Relaxed structures from a DFT study of SiH2(NHtBu)2 adsorbed on bare rutile SnO2(110)

They can include metastable forms and reference structures, such as a clean host or a free molecule. Learned potentials proposed many of the starting structures, and made any amorphous part.

A slab (C8H22N2O128SiSn64), relaxed in r2SCAN+rVV10 with the first 96 atoms held:
225
Lattice="14.4465 0 0 -6.2327 11.8843 0 0 0 37" pbc="T T F"
O 7.221 0 5
O 10.054 1.485 5
O 12.886 2.971 5
O 1.272 4.456 5
O 4.105 5.942 5
O 6.937 7.428 5
O 9.77 8.913 5
O -1.844 10.399 5
Sn 8.637 0.743 6.164
Sn 11.47 2.228 6.164
Sn -0.144 3.714 6.164
Sn 2.689 5.199 6.164
Sn 5.521 6.685 6.164
Sn 8.354 8.17 6.164
Sn -3.26 9.656 6.164
Sn -0.428 11.141 6.164
O 12.449 0.361 6.285
O 4.825 1.125 6.286
O 0.835 1.846 6.285
O 7.658 2.61 6.286
O 3.668 3.332 6.285
O 10.491 4.096 6.286
O 6.5 4.817 6.285
O -1.123 5.581 6.286
O 9.333 6.303 6.285
O 1.709 7.067 6.286
O -2.281 7.788 6.285
O 4.542 8.552 6.286
O 0.552 9.274 6.285
O 7.374 10.038 6.286
O 3.384 10.759 6.285
O -4.24 11.523 6.286
Sn 14.444 0 6.57
Sn 2.83 1.486 6.57
Sn 5.663 2.971 6.57
Sn 8.495 4.457 6.57
Sn 11.328 5.942 6.57
Sn -0.286 7.428 6.57
Sn 2.546 8.913 6.57
Sn 5.379 10.399 6.57
O 7.221 0 7.616
O 10.054 1.485 7.616
O 12.886 2.971 7.616
O 1.272 4.456 7.616
O 4.105 5.942 7.616
O 6.938 7.427 7.616
O 9.77 8.913 7.616
O -1.844 10.398 7.616
O 14.444 0.001 8.556
O 2.83 1.486 8.556
O 5.663 2.971 8.556
O 8.495 4.457 8.556
O 11.328 5.943 8.556
O -0.286 7.428 8.556
O 2.546 8.914 8.556
O 5.379 10.399 8.556
Sn 7.221 0 9.634
Sn 10.053 1.486 9.634
Sn 12.886 2.971 9.634
Sn 1.272 4.457 9.634
Sn 4.105 5.942 9.634
Sn 6.937 7.428 9.634
Sn 9.77 8.914 9.634
Sn -1.844 10.399 9.634
O 5.194 0.421 9.744
O 12.08 1.065 9.745
O 8.027 1.907 9.744
O 0.466 2.55 9.745
O 10.859 3.393 9.744
O 3.299 4.036 9.745
O -0.755 4.878 9.744
O 6.131 5.521 9.745
O 2.078 6.364 9.744
O 8.964 7.007 9.745
O 4.91 7.849 9.744
O -2.65 8.492 9.745
O 7.743 9.335 9.744
O 0.182 9.978 9.745
O -3.871 10.82 9.744
O 3.015 11.463 9.745
Sn 1.414 0.743 9.898
Sn 4.247 2.229 9.898
Sn 7.079 3.714 9.898
Sn 9.912 5.2 9.898
Sn -1.702 6.685 9.898
Sn 1.13 8.171 9.898
Sn 3.963 9.656 9.898
Sn 6.795 11.142 9.898
O 14.444 0 11.166
O 2.83 1.486 11.166
O 5.663 2.971 11.166
O 8.495 4.457 11.166
O 11.328 5.942 11.166
O -0.286 7.428 11.166
O 2.546 8.913 11.166
O 5.379 10.399 11.166
O 7.228 0.001 11.716
O 10.077 1.494 11.732
O 12.881 2.964 11.742
O 1.253 4.444 11.723
O 4.103 5.942 11.715
O 6.933 7.429 11.718
O -4.677 8.915 11.717
O -1.841 10.401 11.717
Sn 8.648 0.75 12.982
Sn -0.162 3.702 13.034
Sn 2.68 5.196 12.968
Sn 5.518 6.684 12.985
Sn 8.353 8.169 12.981
Sn -3.257 9.655 12.982
Sn -0.424 11.143 12.981
O 4.862 1.065 13.134
Sn 11.483 2.236 13.06
O 7.684 2.553 13.141
O 3.636 3.391 13.139
O 6.464 4.881 13.134
O 9.296 6.367 13.131
O 1.742 7.01 13.135
O -2.309 7.856 13.131
O 4.569 8.488 13.135
O 0.519 9.335 13.14
O 7.406 9.973 13.132
O 3.353 10.815 13.145
O -4.203 11.459 13.129
O 12.424 0.41 13.169
Sn 2.836 1.482 13.243
O 0.811 1.897 13.159
O 10.518 4.045 13.158
Sn 8.493 4.457 13.245
O -1.096 5.527 13.152
Sn -3.12 5.946 13.244
Sn -0.284 7.427 13.247
Sn 2.544 8.913 13.247
Sn 5.377 10.394 13.236
Sn -6.23 11.88 13.236
Sn 5.661 2.974 13.251
O 10.027 1.478 14.342
O 1.286 4.478 14.317
O 4.103 5.941 14.324
O 6.935 7.433 14.332
O 9.77 8.914 14.328
O -1.847 10.404 14.332
O 0.986 11.877 14.318
O -1.548 2.973 14.401
O 2.869 1.448 15.261
O 5.649 2.984 15.272
O 8.459 4.49 15.261
O -3.146 6.021 15.256
O -0.28 7.446 15.267
O 2.542 8.906 15.271
O 5.389 10.336 15.255
O -6.184 11.806 15.254
Sn 10.038 1.512 16.343
Sn 1.275 4.46 16.296
Sn 4.109 5.936 16.305
Sn 6.934 7.435 16.312
Sn 9.779 8.898 16.307
Sn -1.852 10.408 16.314
Sn 0.989 11.872 16.298
O 10.89 3.373 16.437
O 12.034 1.075 16.454
O 0.479 2.601 16.457
Sn 12.892 2.959 16.482
O 5.226 0.359 16.618
O 8.019 1.838 16.566
O 3.269 4.094 16.602
O -0.708 4.837 16.562
O 6.103 5.587 16.623
O 2.121 6.308 16.609
O 8.924 7.065 16.622
O 4.939 7.79 16.613
O -2.674 8.56 16.616
O 7.787 9.282 16.627
O 0.145 10.033 16.611
O -3.855 10.754 16.64
Sn 6.795 11.142 16.631
O 2.977 11.513 16.588
Sn 1.418 0.75 16.669
Sn 4.248 2.229 16.72
Sn 7.076 3.71 16.717
Sn 9.914 5.191 16.675
Sn -1.693 6.684 16.687
Sn 1.132 8.168 16.727
Sn 3.955 9.657 16.694
O 14.362 0.134 17.857
O 2.812 1.485 17.88
O 5.655 2.981 17.895
O 8.529 4.413 17.873
O 11.333 5.93 17.858
O -0.284 7.41 17.889
O 2.554 8.925 17.895
O 5.406 10.392 17.861
H 10.279 1.803 18.303
H 13.467 1.598 18.614
H 0.491 4.53 18.645
N 12.894 2.459 18.787
H 1.179 2.858 18.891
C 0.611 3.679 19.33
Si 11.323 1.839 19.437
H -1.92 5.056 19.412
H 5.449 11.462 19.368
H 2.75 11.097 19.488
C -0.763 3.261 19.86
N 11.435 0.285 20.073
H 1.192 4.066 20.169
H 8.717 0.801 20.257
H 10.714 2.827 20.333
C -1.526 4.514 20.274
H 4.562 9.579 20.292
C 2.794 11.649 20.431
H 0.011 1.433 20.757
H -0.843 5.175 20.809
H 12.09 4.293 20.942
C 4.208 11.585 21.02
C -0.528 2.334 21.055
H 2.07 11.198 21.113
C 4.605 10.128 21.235
H 12.982 2.029 21.525
H 5.62 10.065 21.63
H 0.061 2.865 21.805
H 3.923 9.652 21.941
H 10.233 1.508 22.224
C 10.501 0.456 22.344
H 11.505 0.399 22.769
H 9.8 0.018 23.056

A slab (C8H22N2O128SiSn64), relaxed in r2SCAN+rVV10 with the first 96 atoms held:
225
Lattice="14.4465 0 0 -6.2327 11.8843 0 0 0 37" pbc="T T F"
O 7.221 0 5
O 10.054 1.485 5
O 12.886 2.971 5
O 1.272 4.456 5
O 4.105 5.942 5
O 6.937 7.428 5
O 9.77 8.913 5
O -1.844 10.399 5
Sn 8.637 0.743 6.164
Sn 11.47 2.228 6.164
Sn -0.144 3.714 6.164
Sn 2.689 5.199 6.164
Sn 5.521 6.685 6.164
Sn 8.354 8.17 6.164
Sn -3.26 9.656 6.164
Sn -0.428 11.141 6.164
O 12.449 0.361 6.285
O 4.825 1.125 6.286
O 0.835 1.846 6.285
O 7.658 2.61 6.286
O 3.668 3.332 6.285
O 10.491 4.096 6.286
O 6.5 4.817 6.285
O -1.123 5.581 6.286
O 9.333 6.303 6.285
O 1.709 7.067 6.286
O -2.281 7.788 6.285
O 4.542 8.552 6.286
O 0.552 9.274 6.285
O 7.374 10.038 6.286
O 3.384 10.759 6.285
O -4.24 11.523 6.286
Sn 14.444 0 6.57
Sn 2.83 1.486 6.57
Sn 5.663 2.971 6.57
Sn 8.495 4.457 6.57
Sn 11.328 5.942 6.57
Sn -0.286 7.428 6.57
Sn 2.546 8.913 6.57
Sn 5.379 10.399 6.57
O 7.221 0 7.616
O 10.054 1.485 7.616
O 12.886 2.971 7.616
O 1.272 4.456 7.616
O 4.105 5.942 7.616
O 6.938 7.427 7.616
O 9.77 8.913 7.616
O -1.844 10.398 7.616
O 14.444 0.001 8.556
O 2.83 1.486 8.556
O 5.663 2.971 8.556
O 8.495 4.457 8.556
O 11.328 5.943 8.556
O -0.286 7.428 8.556
O 2.546 8.914 8.556
O 5.379 10.399 8.556
Sn 7.221 0 9.634
Sn 10.053 1.486 9.634
Sn 12.886 2.971 9.634
Sn 1.272 4.457 9.634
Sn 4.105 5.942 9.634
Sn 6.937 7.428 9.634
Sn 9.77 8.914 9.634
Sn -1.844 10.399 9.634
O 5.194 0.421 9.744
O 12.08 1.065 9.745
O 8.027 1.907 9.744
O 0.466 2.55 9.745
O 10.859 3.393 9.744
O 3.299 4.036 9.745
O -0.755 4.878 9.744
O 6.131 5.521 9.745
O 2.078 6.364 9.744
O 8.964 7.007 9.745
O 4.91 7.849 9.744
O -2.65 8.492 9.745
O 7.743 9.335 9.744
O 0.182 9.978 9.745
O -3.871 10.82 9.744
O 3.015 11.463 9.745
Sn 1.414 0.743 9.898
Sn 4.247 2.229 9.898
Sn 7.079 3.714 9.898
Sn 9.912 5.2 9.898
Sn -1.702 6.685 9.898
Sn 1.13 8.171 9.898
Sn 3.963 9.656 9.898
Sn 6.795 11.142 9.898
O 14.444 0 11.166
O 2.83 1.486 11.166
O 5.663 2.971 11.166
O 8.495 4.457 11.166
O 11.328 5.942 11.166
O -0.286 7.428 11.166
O 2.546 8.913 11.166
O 5.379 10.399 11.166
O 7.212 0.005 11.714
O 10.047 1.492 11.717
O 12.881 2.98 11.718
O 1.27 4.468 11.719
O 4.101 5.952 11.715
O 6.951 7.449 11.723
O -4.676 8.926 11.741
O -1.871 10.397 11.731
Sn 8.633 0.745 12.98
Sn 11.465 2.233 12.983
Sn -0.146 3.721 12.982
Sn 2.689 5.205 12.986
Sn 5.526 6.691 12.969
Sn 8.37 8.183 13.033
Sn -0.44 11.139 12.979
O 12.408 0.427 13.119
O 0.8 1.918 13.119
O 7.687 2.551 13.149
O 3.637 3.403 13.12
O 10.52 4.035 13.143
O 6.466 4.879 13.125
O -1.091 5.524 13.147
O 9.3 6.357 13.137
O 1.741 7.009 13.149
O -2.309 7.845 13.148
O 4.57 8.496 13.149
O 0.524 9.335 13.13
Sn -3.278 9.654 13.057
O 3.349 10.823 13.126
Sn 14.435 0.014 13.242
O 4.854 1.072 13.154
Sn 2.827 1.498 13.241
Sn 8.491 4.46 13.246
Sn 11.323 5.947 13.24
Sn -0.287 7.435 13.241
Sn 2.545 8.919 13.249
O 7.402 9.992 13.172
Sn 5.373 10.405 13.243
O -4.219 11.477 13.175
Sn 5.66 2.978 13.251
O 10.059 1.479 14.332
O -1.557 2.967 14.329
O 1.275 4.449 14.333
O 4.107 5.941 14.326
O 6.924 7.404 14.317
O -1.811 10.391 14.336
O 0.999 11.877 14.313
O 9.775 8.873 14.4
O 14.368 0.122 15.259
O 2.803 1.585 15.255
O 5.649 3.016 15.271
O 8.486 4.458 15.267
O 11.333 5.918 15.255
O -0.27 7.428 15.262
O 2.538 8.932 15.273
O 5.333 10.446 15.261
Sn 7.224 0.009 16.293
Sn 10.056 1.492 16.314
Sn -1.563 2.981 16.308
Sn 1.27 4.458 16.314
Sn 4.096 5.951 16.308
Sn 6.925 7.437 16.296
Sn -1.863 10.437 16.334
O -3.877 10.808 16.324
O 7.727 9.291 16.441
O 5.245 0.407 16.519
Sn 9.762 8.924 16.479
Sn 1.418 0.744 16.649
O 8.06 1.859 16.59
O 10.889 3.341 16.595
O -0.724 4.828 16.586
O 6.086 5.592 16.622
O 2.098 6.314 16.597
O 8.907 7.054 16.591
O 4.925 7.8 16.592
O -2.659 8.563 16.574
O 0.154 10.06 16.614
O 2.982 11.535 16.629
O 12.054 1.138 16.66
Sn 4.248 2.239 16.714
O 0.425 2.613 16.669
Sn 7.074 3.725 16.722
O 3.257 4.107 16.651
Sn 9.901 5.211 16.692
Sn -1.709 6.702 16.657
Sn 1.119 8.189 16.709
Sn 3.953 9.665 16.72
Sn 6.788 11.142 16.665
O 2.848 1.409 17.863
O 5.662 2.972 17.894
O 8.502 4.463 17.888
O -3.114 5.964 17.858
O -0.305 7.427 17.881
O 2.537 8.914 17.896
O 5.391 10.406 17.877
O -6.151 11.733 17.861
H -2.311 10.649 18.262
H -5.2 10.276 18.622
H 7.577 7.511 18.652
N -4.654 9.395 18.786
H 7.041 9.221 18.935
H 9.851 6.713 19.344
H -1.788 8.046 19.42
C 7.548 8.355 19.357
Si -3.059 9.974 19.42
H 0.464 9.691 19.525
C 8.965 8.63 19.861
N -2.065 8.783 20.067
C 9.609 7.302 20.228
H 6.951 8.001 20.198
H 0.15 7.334 20.339
H -0.457 11.026 20.263
H -3.261 11.127 20.309
C 0.032 10.065 20.456
H 8.901 6.735 20.834
H 10.527 7.436 20.795
H 8.424 10.511 20.83
C -0.959 9.051 21.034
C 8.85 9.539 21.09
H 0.852 10.247 21.154
C -0.254 7.72 21.277
H -4.629 9.692 21.572
H -0.952 6.988 21.687
H 8.199 9.061 21.824
H 0.567 7.855 21.983
H -2.06 10.527 22.206
C -1.554 9.569 22.341
H -2.269 8.85 22.745
H -0.762 9.718 23.076

A slab (C8H22N2O128SiSn64), relaxed in r2SCAN+rVV10 with the first 96 atoms held:
225
Lattice="14.4465 0 0 -6.2327 11.8843 0 0 0 37" pbc="T T F"
O 7.221 0 5
O 10.054 1.485 5
O 12.886 2.971 5
O 1.272 4.456 5
O 4.105 5.942 5
O 6.937 7.428 5
O 9.77 8.913 5
O -1.844 10.399 5
Sn 8.637 0.743 6.164
Sn 11.47 2.228 6.164
Sn -0.144 3.714 6.164
Sn 2.689 5.199 6.164
Sn 5.521 6.685 6.164
Sn 8.354 8.17 6.164
Sn -3.26 9.656 6.164
Sn -0.428 11.141 6.164
O 12.449 0.361 6.285
O 4.825 1.125 6.286
O 0.835 1.846 6.285
O 7.658 2.61 6.286
O 3.668 3.332 6.285
O 10.491 4.096 6.286
O 6.5 4.817 6.285
O -1.123 5.581 6.286
O 9.333 6.303 6.285
O 1.709 7.067 6.286
O -2.281 7.788 6.285
O 4.542 8.552 6.286
O 0.552 9.274 6.285
O 7.374 10.038 6.286
O 3.384 10.759 6.285
O -4.24 11.523 6.286
Sn 14.444 0 6.57
Sn 2.83 1.486 6.57
Sn 5.663 2.971 6.57
Sn 8.495 4.457 6.57
Sn 11.328 5.942 6.57
Sn -0.286 7.428 6.57
Sn 2.546 8.913 6.57
Sn 5.379 10.399 6.57
O 7.221 0 7.616
O 10.054 1.485 7.616
O 12.886 2.971 7.616
O 1.272 4.456 7.616
O 4.105 5.942 7.616
O 6.938 7.427 7.616
O 9.77 8.913 7.616
O -1.844 10.398 7.616
O 14.444 0.001 8.556
O 2.83 1.486 8.556
O 5.663 2.971 8.556
O 8.495 4.457 8.556
O 11.328 5.943 8.556
O -0.286 7.428 8.556
O 2.546 8.914 8.556
O 5.379 10.399 8.556
Sn 7.221 0 9.634
Sn 10.053 1.486 9.634
Sn 12.886 2.971 9.634
Sn 1.272 4.457 9.634
Sn 4.105 5.942 9.634
Sn 6.937 7.428 9.634
Sn 9.77 8.914 9.634
Sn -1.844 10.399 9.634
O 5.194 0.421 9.744
O 12.08 1.065 9.745
O 8.027 1.907 9.744
O 0.466 2.55 9.745
O 10.859 3.393 9.744
O 3.299 4.036 9.745
O -0.755 4.878 9.744
O 6.131 5.521 9.745
O 2.078 6.364 9.744
O 8.964 7.007 9.745
O 4.91 7.849 9.744
O -2.65 8.492 9.745
O 7.743 9.335 9.744
O 0.182 9.978 9.745
O -3.871 10.82 9.744
O 3.015 11.463 9.745
Sn 1.414 0.743 9.898
Sn 4.247 2.229 9.898
Sn 7.079 3.714 9.898
Sn 9.912 5.2 9.898
Sn -1.702 6.685 9.898
Sn 1.13 8.171 9.898
Sn 3.963 9.656 9.898
Sn 6.795 11.142 9.898
O 14.444 0 11.166
O 2.83 1.486 11.166
O 5.663 2.971 11.166
O 8.495 4.457 11.166
O 11.328 5.942 11.166
O -0.286 7.428 11.166
O 2.546 8.913 11.166
O 5.379 10.399 11.166
O 7.227 0.001 11.715
O 10.076 1.494 11.731
O 12.881 2.964 11.741
O 1.252 4.444 11.724
O 4.103 5.942 11.715
O 6.932 7.429 11.718
O 9.769 8.915 11.717
O -1.843 10.401 11.717
Sn 8.646 0.75 12.98
Sn -0.163 3.702 13.034
Sn 2.679 5.196 12.969
Sn 5.517 6.684 12.985
Sn 8.352 8.169 12.981
Sn -3.258 9.655 12.982
Sn -0.425 11.143 12.98
O 4.861 1.065 13.135
Sn 11.482 2.237 13.059
O 7.683 2.553 13.14
O 3.634 3.391 13.139
O 6.463 4.881 13.134
O 9.296 6.367 13.13
O 1.741 7.01 13.135
O -2.309 7.856 13.13
O 4.568 8.488 13.135
O 0.517 9.335 13.14
O 7.405 9.973 13.133
O 3.352 10.815 13.144
O -4.204 11.459 13.129
O 12.423 0.411 13.169
Sn 2.835 1.483 13.243
O 0.81 1.897 13.158
O 10.517 4.045 13.158
Sn 8.492 4.458 13.245
O -1.096 5.527 13.152
Sn 11.326 5.947 13.244
Sn -0.285 7.426 13.247
Sn 2.543 8.913 13.247
Sn 5.376 10.395 13.236
Sn -6.231 11.88 13.237
Sn 5.66 2.974 13.25
O 10.026 1.478 14.338
O 1.284 4.478 14.319
O 4.101 5.94 14.324
O 6.934 7.433 14.332
O 9.769 8.913 14.328
O -1.849 10.404 14.332
O 0.984 11.877 14.315
O -1.547 2.973 14.401
O 2.865 1.449 15.262
O 5.645 2.986 15.271
O 8.456 4.491 15.26
O -3.147 6.024 15.256
O -0.281 7.444 15.268
O 2.541 8.905 15.27
O 5.389 10.334 15.255
O -6.187 11.807 15.255
Sn 10.034 1.514 16.337
Sn 1.272 4.46 16.297
Sn 4.107 5.936 16.306
Sn 6.932 7.436 16.312
Sn 9.776 8.897 16.307
Sn -1.854 10.408 16.314
Sn 0.986 11.871 16.295
O 10.889 3.376 16.425
O 12.029 1.075 16.453
O 0.475 2.601 16.462
Sn 12.888 2.957 16.483
O 5.223 0.359 16.616
O 8.014 1.838 16.558
O 3.267 4.094 16.604
O -0.71 4.835 16.572
O 6.1 5.587 16.625
O 2.119 6.308 16.611
O 8.921 7.065 16.622
O 4.937 7.79 16.613
O -2.677 8.56 16.617
O 7.784 9.283 16.628
O 0.142 10.032 16.61
O -3.858 10.754 16.639
Sn 6.791 11.142 16.633
O 2.975 11.514 16.579
Sn 1.415 0.75 16.67
Sn 4.245 2.228 16.72
Sn 7.073 3.71 16.716
Sn 9.912 5.191 16.673
Sn -1.695 6.683 16.689
Sn 1.13 8.168 16.727
Sn 3.953 9.658 16.691
O 14.358 0.135 17.859
O 2.811 1.483 17.88
O 5.653 2.98 17.895
O 8.529 4.409 17.871
O 11.33 5.929 17.858
O -0.287 7.413 17.89
O 2.551 8.928 17.894
O 5.4 10.394 17.862
H 10.247 1.829 18.279
H 13.433 1.581 18.621
H 0.489 4.475 18.668
N 12.863 2.444 18.795
H 1.146 2.798 18.926
H 2.641 11.189 19.342
Si 11.276 1.849 19.426
C 0.588 3.628 19.36
H -1.92 5.046 19.411
H 5.372 11.464 19.381
C -0.797 3.235 19.877
N 11.329 0.294 20.068
H 8.618 0.902 20.1
H 1.168 4.007 20.203
H 4.343 9.608 20.232
H 10.67 2.853 20.304
C -1.545 4.5 20.279
C 2.651 11.74 20.286
H -0.061 1.397 20.787
H -0.857 5.152 20.82
H 12.059 4.295 20.937
H 1.876 11.313 20.927
C 4.027 11.624 20.952
C -0.594 2.305 21.077
C 4.356 10.151 21.178
H 12.905 2.011 21.531
H 5.344 10.046 21.631
H -0.011 2.829 21.836
H 3.617 9.7 21.841
H 10.039 1.546 22.154
C 10.27 0.486 22.283
H 11.246 0.397 22.762
H 9.517 0.066 22.951

A slab (C8H22N2O128SiSn64), relaxed in r2SCAN+rVV10 with the first 96 atoms held:
225
Lattice="14.4465 0 0 -6.2327 11.8843 0 0 0 37" pbc="T T F"
O 7.221 0 5
O 10.054 1.485 5
O 12.886 2.971 5
O 1.272 4.456 5
O 4.105 5.942 5
O 6.937 7.428 5
O 9.77 8.913 5
O -1.844 10.399 5
Sn 8.637 0.743 6.164
Sn 11.47 2.228 6.164
Sn -0.144 3.714 6.164
Sn 2.689 5.199 6.164
Sn 5.521 6.685 6.164
Sn 8.354 8.17 6.164
Sn -3.26 9.656 6.164
Sn -0.428 11.141 6.164
O 12.449 0.361 6.285
O 4.825 1.125 6.286
O 0.835 1.846 6.285
O 7.658 2.61 6.286
O 3.668 3.332 6.285
O 10.491 4.096 6.286
O 6.5 4.817 6.285
O -1.123 5.581 6.286
O 9.333 6.303 6.285
O 1.709 7.067 6.286
O -2.281 7.788 6.285
O 4.542 8.552 6.286
O 0.552 9.274 6.285
O 7.374 10.038 6.286
O 3.384 10.759 6.285
O -4.24 11.523 6.286
Sn 14.444 0 6.57
Sn 2.83 1.486 6.57
Sn 5.663 2.971 6.57
Sn 8.495 4.457 6.57
Sn 11.328 5.942 6.57
Sn -0.286 7.428 6.57
Sn 2.546 8.913 6.57
Sn 5.379 10.399 6.57
O 7.221 0 7.616
O 10.054 1.485 7.616
O 12.886 2.971 7.616
O 1.272 4.456 7.616
O 4.105 5.942 7.616
O 6.938 7.427 7.616
O 9.77 8.913 7.616
O -1.844 10.398 7.616
O 14.444 0.001 8.556
O 2.83 1.486 8.556
O 5.663 2.971 8.556
O 8.495 4.457 8.556
O 11.328 5.943 8.556
O -0.286 7.428 8.556
O 2.546 8.914 8.556
O 5.379 10.399 8.556
Sn 7.221 0 9.634
Sn 10.053 1.486 9.634
Sn 12.886 2.971 9.634
Sn 1.272 4.457 9.634
Sn 4.105 5.942 9.634
Sn 6.937 7.428 9.634
Sn 9.77 8.914 9.634
Sn -1.844 10.399 9.634
O 5.194 0.421 9.744
O 12.08 1.065 9.745
O 8.027 1.907 9.744
O 0.466 2.55 9.745
O 10.859 3.393 9.744
O 3.299 4.036 9.745
O -0.755 4.878 9.744
O 6.131 5.521 9.745
O 2.078 6.364 9.744
O 8.964 7.007 9.745
O 4.91 7.849 9.744
O -2.65 8.492 9.745
O 7.743 9.335 9.744
O 0.182 9.978 9.745
O -3.871 10.82 9.744
O 3.015 11.463 9.745
Sn 1.414 0.743 9.898
Sn 4.247 2.229 9.898
Sn 7.079 3.714 9.898
Sn 9.912 5.2 9.898
Sn -1.702 6.685 9.898
Sn 1.13 8.171 9.898
Sn 3.963 9.656 9.898
Sn 6.795 11.142 9.898
O 14.444 0 11.166
O 2.83 1.486 11.166
O 5.663 2.971 11.166
O 8.495 4.457 11.166
O 11.328 5.942 11.166
O -0.286 7.428 11.166
O 2.546 8.913 11.166
O 5.379 10.399 11.166
O 7.237 0.016 11.721
O 10.055 1.495 11.738
O 12.863 2.968 11.73
O 1.266 4.459 11.716
O 4.1 5.945 11.719
O 6.934 7.432 11.718
O -4.677 8.918 11.719
O -1.848 10.404 11.714
Sn 8.653 0.753 13.03
Sn 11.456 2.225 13.049
Sn -0.154 3.711 12.98
Sn 2.685 5.199 12.983
Sn 5.517 6.688 12.983
Sn 8.352 8.175 12.982
Sn -3.261 9.66 12.985
Sn -0.423 11.146 12.966
O 4.854 1.068 13.145
O 0.808 1.907 13.134
O 3.632 3.395 13.13
O 6.461 4.883 13.125
O -1.093 5.527 13.149
O 9.299 6.372 13.125
O 1.739 7.006 13.143
O -2.311 7.857 13.127
O 4.572 8.489 13.139
O 0.518 9.333 13.13
O 7.409 9.978 13.139
O 3.354 10.813 13.147
O -4.207 11.464 13.144
Sn -0.003 0.004 13.246
O 12.421 0.416 13.15
Sn 2.829 1.488 13.25
O 7.684 2.562 13.166
Sn 5.657 2.976 13.244
O 10.514 4.048 13.169
Sn 8.489 4.466 13.241
Sn -3.12 5.951 13.238
Sn -0.287 7.431 13.248
Sn 2.544 8.914 13.246
Sn 5.378 10.4 13.245
O -1.531 2.971 14.337
O 1.278 4.455 14.322
O 4.109 5.937 14.334
O 6.939 7.424 14.331
O 9.77 8.907 14.334
O -1.842 10.397 14.321
O 0.97 11.864 14.31
O 10.055 1.467 14.39
O 2.827 1.498 15.272
O 5.62 3.02 15.263
O 8.434 4.559 15.259
O -3.135 6.02 15.252
O -0.29 7.449 15.271
O 2.544 8.89 15.265
O 5.404 10.351 15.26
O -6.217 11.876 15.265
Sn 7.212 -0.001 16.289
Sn 12.878 2.988 16.333
Sn 1.275 4.463 16.303
Sn 4.11 5.942 16.316
Sn 6.934 7.436 16.31
Sn 9.766 8.915 16.315
Sn -1.851 10.404 16.302
O 8.011 1.859 16.432
O 10.876 3.376 16.382
O 12.062 1.123 16.534
Sn 10.037 1.494 16.46
O 2.968 11.502 16.514
O 5.216 0.365 16.588
O 0.444 2.625 16.613
O 3.27 4.103 16.631
O -0.711 4.844 16.567
Sn 9.92 5.199 16.648
O 2.114 6.31 16.609
O 4.939 7.791 16.612
O -2.688 8.558 16.634
O 7.773 9.278 16.613
O 0.138 10.038 16.605
O -3.844 10.765 16.6
Sn 1.412 0.755 16.716
Sn 4.246 2.232 16.719
Sn 7.08 3.71 16.672
O 6.11 5.589 16.658
Sn -1.697 6.694 16.704
O 8.925 7.066 16.653
Sn 1.129 8.178 16.723
Sn 3.955 9.665 16.682
Sn 6.792 11.158 16.686
O 14.437 0.005 17.881
O 2.836 1.483 17.894
O 5.694 2.953 17.882
O 8.584 4.314 17.864
O 11.34 5.895 17.86
O -0.287 7.428 17.895
O 2.543 8.947 17.886
O 5.357 10.438 17.867
H 12.39 3.005 18.382
H 1.84 11.584 18.578
H 7.247 1.344 18.709
H 9.571 2.814 18.667
N 10.022 1.885 18.798
C 7.839 0.57 19.204
H 12.377 0.749 19.334
Si 11.733 2.06 19.381
H -1.251 4.877 19.507
H 4.107 11.204 19.659
C 9.129 1.128 19.82
H 10.649 4.842 19.833
H 7.225 0.181 20.018
H 8.176 2.978 20.445
C 3.669 11.846 20.427
C -1.094 4.823 20.585
H -0.191 4.243 20.788
C 8.708 2.134 20.892
N 12.007 2.763 20.901
C 10.873 4.951 20.896
H -0.934 5.846 20.932
H 2.982 11.248 21.026
H 10.695 0.303 21.096
H 11.018 6.019 21.066
C 12.141 4.197 21.283
H 9.575 2.503 21.434
H 12.587 2.175 21.487
H 10.018 4.619 21.484
H 8.039 1.644 21.6
C -2.115 4.239 22.796
H -1.193 3.727 23.088
H -2.045 5.272 23.138
H 11.492 3.762 23.304
